Relaxed structures: I41md TaP(001) on I4/mmm In(001)

1 cell of TaP(001) on 1 of In(001), with [100] along [100]; the film is strained by −0.3% and −0.3% in the plane and +0.5% along its normal. The learned potential PET-MAD placed the film on the substrate, for up to three pairs of terminations. DFT then relaxed up to 6 Å on each side of the interface, with the rest of the substrate held and the rest of the film rigid, and the same atoms of each slab alone.

The interface (5 In, 5 P and 5 Ta atoms), relaxed in r2SCAN+rVV10:
15
Lattice="3.307 0 0 0 3.307 0 0 0 38.4" pbc="T T F"
In 0.001 3.306 7.218
In 1.654 1.648 9.576
In 0 0 11.933
In 1.634 1.726 14.267
In 3.271 1.875 16.857
Ta 1.611 0.216 18.921
P 3.265 1.871 19.853
Ta 3.265 0.218 21.75
P 1.611 1.872 22.704
Ta 3.265 1.873 24.595
P 1.613 0.22 25.548
Ta 1.618 1.873 27.424
P 3.271 0.219 28.398
Ta 1.621 0.21 30.338
P 3.272 1.866 31.261

The strained slab of I41md TaP(001) alone (5 P and 5 Ta atoms), relaxed in r2SCAN+rVV10:
10
Lattice="3.307 0 0 0 3.307 0 0 0 25.6" pbc="T T F"
Ta 1.614 0.226 6.596
P 3.267 1.88 7.436
Ta 3.268 0.227 9.339
P 1.614 1.88 10.302
Ta 3.268 1.88 12.194
P 1.615 0.227 13.148
Ta 1.621 1.879 15.024
P 3.274 0.225 15.997
Ta 1.624 0.217 17.937
P 3.274 1.872 18.861
